Relaxed surfaces of Zn19Hf20N40 (Cm)

Miller indices refer to the conventional cell with roughly a = 12.0 Å, b = 16.2 Å, c = 11.2 Å, beta = 118.0°. A slab's termination, or an adsorbate's site, needn't be the most stable one. Unless it was free, the lattice is the bulk crystal's, which may come from another functional.

A (021) slab (40 Hf, 80 N and 38 Zn atoms), relaxed in r2SCAN with the first 59 atoms held:
158
Lattice="11.967 0 0 0.6356 12.8794 0 0 0 28.115" pbc="T T F"
N 6.329 4.693 11.78
Zn 1.981 9.9 11.848
Hf 4.346 12.591 11.91
N 2.86 4.872 11.967
N 4.979 7.648 12.035
Hf 2.2 2.976 12.25
N 1.514 7.806 12.265
N 3.684 10.647 12.39
N 11.068 0.385 12.458
Zn 10.586 3.175 12.486
Hf 0.74 5.765 12.583
N 12.172 10.57 12.585
Zn 9.238 5.931 12.796
Hf 11.291 8.69 12.873
N 0.382 3.676 13.02
N 10.028 1.136 13.071
Zn 7.934 8.904 13.123
N 8.791 3.929 13.189
Hf 10.304 11.761 13.217
N 10.962 6.576 13.35
Zn 6.686 11.745 13.434
Hf 8.074 1.687 13.52
N 7.497 6.833 13.459
Zn 4.636 1.93 13.718
N 9.635 9.628 13.686
N 6.13 9.814 13.807
Hf 6.719 4.668 13.873
N 8.309 12.556 13.976
Zn 3.275 4.933 14.125
N 4.741 12.795 14.109
Hf 5.308 7.607 14.202
N 6.312 2.654 14.308
N 2.8 2.801 14.428
Zn 1.95 7.895 14.362
Hf 4.06 10.58 14.48
N 4.987 5.582 14.64
Zn 0.683 10.803 14.581
N 1.493 5.811 14.805
Hf 2.2 0.703 15.038
N 3.651 8.592 14.956
Hf 0.736 3.618 15.093
N 12.113 8.749 15.115
Zn 10.586 0.974 15.185
Zn 9.257 3.877 15.304
N 2.33 11.556 15.25
Hf 11.397 6.586 15.374
N 10.828 11.76 15.426
N 0.382 1.599 15.569
Zn 7.965 6.846 15.594
Hf 10.044 9.562 15.729
N 8.791 1.815 15.782
N 10.981 4.56 15.861
Zn 6.666 9.706 15.927
N 7.509 4.77 16.033
Hf 8.681 12.542 15.981
N 6.189 7.704 16.102
N 9.667 7.529 16.216
Zn 5.317 12.685 16.244
Hf 6.719 2.634 16.368
N 11.446 1.97 7.602
Hf 10.83 0.064 7.932
Zn 9.89 9.339 7.908
N 10.111 4.986 8.058
N 10.789 10.894 8.196
Hf 9.788 2.985 8.339
N 8.736 7.973 8.255
Zn 8.915 12.035 8.443
N 9.124 0.847 8.649
Zn 6.071 2.908 8.649
Hf 8.401 5.858 8.6
N 7.435 10.917 8.658
N 5.394 1.066 8.845
N 7.701 3.808 8.878
Zn 4.734 5.915 9.024
Hf 6.937 8.834 8.982
N 4.201 3.991 9.182
N 6.357 6.815 9.218
Hf 5.659 11.828 9.184
Zn 3.38 8.881 9.327
Zn 0.279 1.941 9.402
N 2.919 6.92 9.497
N 5.024 9.794 9.482
Hf 3.569 1.864 9.621
Zn 2.07 11.777 9.727
Hf 2.272 4.874 9.848
N 1.626 9.829 9.808
N 12.295 12.748 9.769
Zn 10.775 5.034 9.922
N 3.704 12.712 9.887
N 1.747 2.85 10.182
Hf 0.951 7.821 10.236
Zn 9.354 7.907 10.298
Hf 11.463 10.738 10.276
N 10.219 3.005 10.419
N 0.472 5.772 10.463
Zn 6.3 0.959 10.619
N 8.822 5.951 10.676
N 11.056 8.65 10.719
Zn 8.06 10.874 10.74
Hf 9.739 0.849 10.844
Hf 8.089 3.728 10.989
N 7.474 8.91 11.008
N 9.745 11.679 11.117
Zn 4.727 3.932 11.205
Hf 6.756 6.683 11.348
N 6.178 11.899 11.266
N 7.752 1.741 11.432
N 4.067 1.91 11.633
Zn 3.31 6.917 11.605
Hf 5.377 9.616 11.664
N 8.318 10.496 16.516
N 4.826 10.684 16.52
N 6.314 0.57 16.798
Zn 3.255 2.875 16.767
Hf 5.625 5.639 16.842
N 2.909 0.758 16.897
Hf 4.195 8.56 17.006
N 4.993 3.562 17.129
Zn 2.024 5.735 17.109
Zn 0.783 8.678 17.119
N 1.46 3.752 17.254
Hf 2.869 11.49 17.341
N 3.763 6.557 17.544
N 12.171 6.691 17.509
Zn 11.297 11.793 17.477
Hf 0.729 1.689 17.799
N 2.429 9.434 17.801
Hf 11.316 4.447 17.879
Zn 9.201 1.842 18.006
N 10.734 9.67 18.034
N 1.042 12.41 18.087
N 9.46 12.615 18.148
Hf 10.387 7.346 18.244
N 10.955 2.516 18.27
N 7.422 2.658 18.535
Hf 8.826 10.764 18.488
Zn 7.987 4.723 18.568
N 9.722 5.523 18.657
Hf 6.641 0.536 18.855
N 6.116 5.53 18.902
Hf 5.433 3.438 19.154
Zn 5.583 10.215 19.162
N 7.112 11.356 19.329
Zn 3.487 0.558 19.539
N 3.425 11.61 19.455
Hf 4.159 6.258 19.573
N 5.077 1.478 19.673
N 1.605 1.478 19.835
Zn 11.715 9.448 19.766
Hf 2.805 9.517 19.866
N 3.704 4.392 19.988
N 8.593 7.896 19.972
Hf 1.608 12.351 20.011
Zn 2.467 3.078 20.066
Zn 0.864 7.335 20.282
N 2.76 7.548 20.391
N 1.123 10.435 20.586
N 7.825 7.798 20.75

A (010) slab (40 Hf, 80 N and 38 Zn atoms), relaxed in r2SCAN:
158
Lattice="11.3256 0 0 5.6508 10.5489 0 0 0 29.7423" pbc="T T F"
Zn 3.669 4.823 7.274
Zn 9.343 9.992 7.273
N 2.698 3.247 7.423
N 8.382 3.212 7.419
Zn 9.279 4.827 7.359
N 4.896 6.221 7.421
N 4.893 0.846 7.531
N 8.259 8.546 7.463
N 13.968 8.498 7.499
Zn 15.01 10 7.461
Hf 6.728 2.016 7.611
N 10.553 0.919 7.706
N 10.427 6.236 7.686
Hf 6.5 7.486 7.743
Hf 12.223 7.53 7.733
Hf 12.271 2.228 7.792
Hf 3.857 2.141 8.759
N 5.702 3.146 8.876
Zn 5.884 5.074 8.921
Hf 9.369 2.304 9.004
Hf 9.319 7.562 9.005
N 11.277 3.322 9.15
N 11.183 8.614 9.122
N 7.551 1.046 9.2
N 7.434 6.371 9.244
N 12.994 6.445 9.209
Hf 14.971 7.261 9.184
N 5.53 8.539 9.159
Zn 5.788 10.438 9.194
N 1.892 1.196 9.272
Zn 11.362 5.261 9.296
Zn 11.436 10.487 9.284
N 4.329 5.42 10.082
N 8.439 3.398 10.707
Zn 8.473 0.008 10.805
Zn 2.854 0.058 10.789
N 4.645 1.16 10.76
Hf 6.534 2.507 10.769
Zn 8.444 5.331 10.836
Hf 12.223 7.639 10.844
N 14.061 8.645 10.778
N 8.409 8.685 10.766
N 10.359 1.054 10.861
Hf 12.009 2.243 10.877
N 10.27 6.339 10.89
Hf 6.54 7.733 10.855
N 4.593 6.395 11.083
Zn 5.702 0.1 12.393
N 1.873 1.183 12.351
N 7.498 1.156 12.361
Hf 9.31 2.515 12.406
N 5.592 3.447 12.393
N 11.252 3.444 12.378
Hf 14.981 7.73 12.384
Hf 9.378 7.759 12.363
N 11.226 8.748 12.429
Hf 3.819 2.334 12.526
Zn 11.282 5.38 12.47
N 7.456 6.412 12.482
N 5.579 8.723 12.456
Zn 11.168 0.07 12.567
Zn 5.575 5.368 12.587
N 13.056 6.499 12.551
Zn 2.701 0.1 14.025
N 4.645 1.157 13.988
N 10.306 1.168 14.047
N 2.793 3.463 13.993
N 8.403 3.503 14.002
Zn 8.455 5.427 14.035
Zn 14.064 5.404 13.976
Hf 6.521 7.788 14.048
Zn 8.444 0.147 14.073
Hf 6.572 2.524 14.096
Hf 12.207 2.519 14.068
N 10.275 6.44 14.128
Hf 12.218 7.811 14.057
N 8.415 8.735 14.057
N 14.071 8.775 14.112
N 4.648 6.42 14.176
N 1.823 1.146 15.567
N 7.449 1.165 15.615
N 11.246 3.501 15.631
Hf 9.398 7.799 15.646
Zn 5.629 0.152 15.707
Hf 3.695 2.514 15.694
Hf 9.393 2.536 15.685
N 5.59 3.46 15.685
Zn 5.526 5.374 15.717
Zn 11.269 5.422 15.67
N 13.132 6.443 15.696
Hf 15.032 7.793 15.674
N 5.618 8.738 15.749
N 11.228 8.778 15.74
Zn 11.239 0.129 15.766
N 7.47 6.431 15.754
Zn 2.749 0.094 17.155
N 10.23 1.225 17.191
Zn 13.993 5.345 17.176
Hf 6.644 7.609 17.217
Zn 8.457 0.106 17.273
N 4.631 1.138 17.26
N 2.753 3.449 17.287
N 8.4 3.473 17.314
Zn 8.527 5.374 17.349
Hf 12.136 7.79 17.337
N 8.418 8.722 17.35
Hf 6.552 2.484 17.38
Hf 12.156 2.456 17.358
N 10.323 6.431 17.381
N 4.698 6.458 17.391
N 14.078 8.718 17.364
N 1.768 1.12 18.659
Zn 5.619 0.056 18.906
N 7.444 1.065 18.852
Hf 9.398 2.364 18.899
Hf 3.715 2.459 18.888
Zn 11.298 5.282 18.937
N 13.184 6.328 18.882
Hf 14.835 7.517 18.866
N 5.583 3.411 18.976
N 11.236 3.37 18.964
Zn 5.68 5.332 18.953
N 7.47 6.434 18.982
Hf 9.359 7.781 18.973
N 11.265 8.672 19.036
N 1.504 0.146 19.66
Zn 14.188 10.535 20.447
N 4.608 1.097 20.498
N 10.169 1.171 20.533
Zn 2.963 5.163 20.549
Zn 8.611 5.212 20.458
N 10.376 6.32 20.543
N 4.717 6.47 20.47
Hf 12.145 1.986 20.558
N 2.705 3.265 20.584
N 8.358 3.34 20.621
N 14.102 8.596 20.593
Hf 6.494 2.288 20.738
Hf 12.194 7.579 20.738
Zn 8.71 10.349 20.822
N 8.527 8.42 20.866
Hf 6.682 7.416 20.983
Hf 3.675 2.212 21.999
Hf 9.397 2.255 22.009
N 13.378 6.193 22.037
Hf 15.096 7.502 21.951
N 7.601 0.961 22.057
Hf 9.554 7.291 22.131
N 11.142 3.224 22.244
N 7.718 6.12 22.211
N 2.071 0.946 22.321
N 5.434 3.272 22.279
Zn 12.185 4.725 22.281
N 5.524 8.521 22.32
N 11.208 8.486 22.323
Zn 12.104 10.102 22.383
Zn 6.518 4.718 22.469
Zn 6.494 10.097 22.469

A (20-1) slab (40 Hf, 80 N and 38 Zn atoms), relaxed in r2SCAN with the first 58 atoms held:
158
Lattice="12.8951 0 0 -2.6261 12.6249 0 0 0 26.8814" pbc="T T F"
N 2.049 4.665 11.439
N 6.119 9.669 11.439
N -0.055 2.366 11.509
N 4.111 7.145 11.467
N 7.941 12.197 11.509
Zn 1.968 2.525 11.894
Zn 4.005 5.019 11.914
Zn 6.171 7.682 11.914
Zn 8.197 10.184 11.894
N 5.741 1.633 11.971
N 7.801 4.143 11.953
N 9.839 6.672 11.971
N -1.01 9.191 12.008
N 1.065 11.742 12.008
Hf 7.802 2.068 12.277
Hf 9.833 4.565 12.277
Hf -0.999 7.044 12.279
Hf 1.023 9.656 12.28
Hf 3.169 12.169 12.279
N 1.221 7.422 12.94
N 3.252 9.918 12.94
N 9.974 2.376 12.974
N -0.862 4.952 12.964
N 5.245 12.46 12.964
Zn 9.985 0.237 13.344
Zn 12.07 2.801 13.344
Zn 1.229 5.275 13.311
Zn 5.355 10.347 13.311
Zn 3.278 7.823 13.41
N 2.855 1.859 13.474
N 4.894 4.414 13.471
N 6.944 6.934 13.471
N 9.031 9.452 13.474
Hf 4.899 2.395 13.763
Hf 6.923 4.858 13.791
Hf 8.921 7.341 13.763
Hf -1.815 9.647 13.887
Hf 0.455 12.437 13.887
N 7.086 2.569 14.409
N 9.197 5.164 14.409
N 0.31 10.237 14.407
N 5.008 0.072 14.464
N 11.218 7.708 14.464
Zn 7.127 0.513 14.772
Zn 9.168 3.032 14.791
Zn 11.218 5.543 14.772
Zn 0.466 8.071 14.788
Zn 2.463 10.525 14.788
N -0.059 2.112 14.985
N 2.035 4.645 14.95
N 4.1 7.154 15.014
N 6.136 9.686 14.95
N 8.189 12.253 14.985
Hf 1.99 2.587 15.28
Hf 8.141 10.15 15.28
Hf 4.199 5.091 15.532
Hf 6.139 7.477 15.532
Hf 12.79 0.086 15.569
N 3.703 3.31 7.516
N 7.782 8.325 7.516
N 1.53 0.813 7.602
N 9.784 10.962 7.602
Hf -1.185 11.453 7.909
Hf 3.425 1.308 8.026
Hf 9.686 9.005 8.026
Hf 5.607 3.542 8.093
Hf 7.943 6.414 8.093
N 7.746 4.188 8.357
N -0.993 9.145 8.467
N 1.113 11.735 8.467
N 5.801 1.622 8.599
N 9.862 6.615 8.599
Zn 7.762 2.214 9.035
N 0.681 3.664 8.978
Zn 9.683 4.575 9.035
N 2.779 6.205 9.042
Zn -1.138 7.215 8.98
N 4.76 8.641 9.042
Zn 0.898 9.758 8.99
N 6.82 11.212 8.978
Zn 2.973 12.27 8.98
N 11.513 1.124 9.087
Hf 2.653 4.186 9.145
Hf 6.711 9.175 9.145
Hf 0.556 1.669 9.284
Hf 8.748 11.74 9.284
Hf 4.675 6.686 9.555
N 4.983 4.379 9.888
N 6.996 6.854 9.888
N 2.859 1.821 9.978
N 9.069 9.455 9.978
N -1.544 11.744 9.99
Zn 6.938 4.845 10.404
N -0.184 6.484 10.447
Zn -1.775 9.584 10.351
N 3.883 11.485 10.447
Zn 0.524 12.41 10.351
N 8.633 1.4 10.467
Zn 4.804 2.323 10.475
N 10.656 3.887 10.467
Zn 8.973 7.449 10.475
N 1.857 8.979 10.458
Hf -0.171 4.328 10.701
Hf 5.997 11.911 10.701
Hf 1.847 6.859 10.763
Hf 3.93 9.42 10.763
Hf 10.783 1.718 10.897
N -2.214 12.29 10.892
N 6.441 5.25 15.768
N 2.094 0.326 15.889
N 10.377 10.508 15.889
N 4.2 2.867 16.03
N 8.317 7.929 16.03
Zn 6.362 3.106 16.37
N -0.936 4.944 16.448
Zn 8.524 5.763 16.37
Zn -0.519 10.911 16.44
N 5.238 12.535 16.448
Zn 4.101 0.826 16.517
N 9.901 2.435 16.464
N 1.202 7.506 16.455
Zn 10.296 8.442 16.517
N 3.166 9.919 16.455
Hf 1.124 5.466 16.636
Hf 5.147 10.412 16.636
Hf 9.885 0.358 16.761
Hf 11.932 2.874 16.761
N 5.731 5.827 16.864
Hf 3.347 7.767 16.913
N 12.062 0.678 17.314
N 3.069 5.607 17.517
N 5.405 8.479 17.517
N 1.335 2.97 17.556
N 7.633 10.713 17.556
Zn 3.213 3.628 17.695
Zn 7.371 8.74 17.695
N 5.054 0.054 17.947
N 11.246 7.666 17.947
N 0.391 10.171 17.929
N 7.151 2.561 18.004
N 9.218 5.102 18.004
Zn 1.122 0.949 18.1
Zn 9.568 11.333 18.1
Hf 6.996 0.547 18.234
Hf 11.158 5.664 18.234
Hf 0.291 8.188 18.208
Hf 2.312 10.672 18.208
Hf 9.085 3.099 18.27
N 9.373 0.81 18.891
N 11.385 3.284 18.891
N 0.425 5.879 18.945
N 4.6 11.012 18.945
N 2.563 8.404 18.965
Zn 0.36 3.912 19.108
Zn 6.512 11.476 19.108
Zn 2.296 6.433 19.202
Zn 4.438 9.067 19.202
Zn 11.274 1.319 19.264

A (111) slab (40 Hf, 80 N and 38 Zn atoms), relaxed in r2SCAN with the first 60 atoms held:
158
Lattice="10.1001 0 0 -0.1576 17.1539 0 0 0 26.1385" pbc="T T F"
Zn 6.225 9.41 10.995
N 5.191 11.237 11.053
N 2.938 15.011 11.085
Zn 3.125 4.603 11.194
Hf 0.788 8.526 11.223
N 2.114 6.55 11.308
N 9.921 10.357 11.282
Hf 7.794 3.817 11.434
N 9.567 0.878 11.471
N 6.75 5.697 11.621
Hf 4.5 16.304 11.72
N 8.951 2.123 11.771
Zn 6.8 12.514 11.78
N 3.616 0.997 11.926
N 5.696 14.337 11.875
Hf 1.337 11.573 11.993
Zn 3.676 7.886 12.085
N 2.599 9.687 12.163
N 0.358 13.469 12.188
Hf 8.287 6.955 12.303
Zn 0.584 3.302 12.417
N 9.566 5.043 12.435
Hf 5.209 2.292 12.507
N 7.247 8.776 12.467
Zn 7.392 15.54 12.557
N 4.144 4.112 12.736
N 6.429 0.298 12.757
Zn 4.224 10.861 12.933
Hf 2.041 14.507 12.926
N 3.115 12.782 13.027
Hf 8.742 10.098 13.111
Zn 0.995 6.265 13.164
N 0.009 8.083 13.238
N 7.791 11.923 13.33
Hf 5.694 5.404 13.413
Zn 7.879 1.624 13.618
N 6.871 3.431 13.589
N 4.682 7.242 13.565
Zn 4.809 13.979 13.681
Hf 2.752 0.806 13.83
N 3.544 15.908 13.826
N 1.551 2.522 13.868
Zn 1.532 9.364 14.035
Hf 9.343 13.16 13.97
N 0.499 11.229 14.099
N 8.333 15.026 14.162
Zn 8.494 4.686 14.285
N 7.459 6.502 14.402
Hf 6.289 8.479 14.431
N 5.212 10.324 14.492
Zn 5.275 17.096 14.529
Hf 3.099 3.868 14.556
N 4.285 1.808 14.701
N 1.999 5.62 14.672
Zn 2.044 12.326 14.865
N 1.005 14.389 14.913
N 9.002 0.938 15.002
N 8.127 9.583 15.048
Zn 9.06 7.775 15.13
Hf 9.797 16.227 15.07
N 3.123 16.171 7.649
Hf 2.203 0.868 7.713
N 0.994 2.516 7.745
Zn 4.037 14.64 7.941
Zn 0.29 9.415 7.981
N 9.971 11.398 7.981
N 7.85 14.991 7.954
N 4.636 10.276 8.243
Hf 8.968 13.246 8.157
N 6.848 6.781 8.264
N 3.701 1.976 8.515
Zn 7.866 5.286 8.516
Hf 5.826 8.556 8.452
Hf 2.314 3.797 8.61
N 1.414 5.647 8.63
Zn 8.655 7.922 8.631
Zn 4.657 0.237 8.65
N 8.367 0.902 8.902
Zn 1.269 12.392 8.881
N 4.979 13.431 8.985
N 0.372 14.302 8.983
Hf 9.19 16.272 8.963
Hf 5.971 11.534 9.134
N 7.217 9.753 9.23
N 1.168 0.215 9.332
N 1.871 8.745 9.34
N 4.119 4.99 9.408
Hf 2.831 6.832 9.423
Zn 1.952 15.549 9.404
Hf 9.86 2.144 9.473
Zn 4.978 3.172 9.46
N 8.824 4.129 9.576
Zn 8.885 10.778 9.647
Hf 6.604 14.798 9.559
N 7.786 12.747 9.821
Hf 3.363 10.002 9.861
Zn 5.725 6.12 9.981
N 5.588 16.596 9.957
N 4.687 8.124 10.15
N 2.462 11.906 10.231
Hf 0.227 5.429 10.296
N 1.519 3.375 10.524
N 9.363 7.258 10.515
Hf 7.477 0.693 10.749
Zn 2.21 1.354 10.673
N 8.195 15.682 10.681
N 6.235 2.569 10.75
Hf 3.986 13.22 10.841
Zn 9.4 14.109 10.786
Hf 6.815 11.637 15.065
Hf 3.621 6.812 15.326
N 5.704 13.398 15.278
Zn 5.833 3.067 15.403
N 4.783 4.993 15.461
N 2.521 8.75 15.515
N 1.639 0.3 15.639
Hf 0.491 2.186 15.648
Zn 2.428 15.626 15.629
N 9.515 4.087 15.754
Zn 9.592 10.612 15.827
N 8.397 12.581 16.071
Hf 4.037 9.89 16.22
N 6.253 16.578 16.181
Zn 6.341 6.179 16.328
Hf 7.269 14.674 16.27
N 5.252 8.041 16.369
N 3.107 11.816 16.495
Hf 1.048 5.287 16.573
N 2.098 3.377 16.708
Hf 8.037 0.756 16.798
N 9.944 7.183 16.82
Zn 3.002 1.334 16.861
Hf 4.506 13.443 16.936
N 9.002 15.876 16.924
N 6.825 2.474 16.959
N 3.535 15.132 17.036
Hf 1.517 8.432 17.256
Hf 8.367 3.767 17.404
N 2.692 6.512 17.409
N 0.465 10.284 17.448
Zn 9.546 12.442 17.55
N 9.527 1.955 17.695
N 6.455 10.754 17.68
Zn 3.83 4.698 17.764
N 7.44 5.66 17.802
Zn 0.253 14.807 17.76
Hf 4.967 16.28 17.769
N 6.023 14.36 17.926
Zn 5.104 2.648 18.108
Zn 4.129 7.745 18.051
Hf 1.951 11.392 18.138
N 4.277 0.919 18.192
N 3.13 9.517 18.21
Zn 0.871 3.074 18.351
N 0.94 13.188 18.422
N 10.049 4.857 18.524
Hf 9.007 6.508 18.474
N 6.877 10.425 18.638
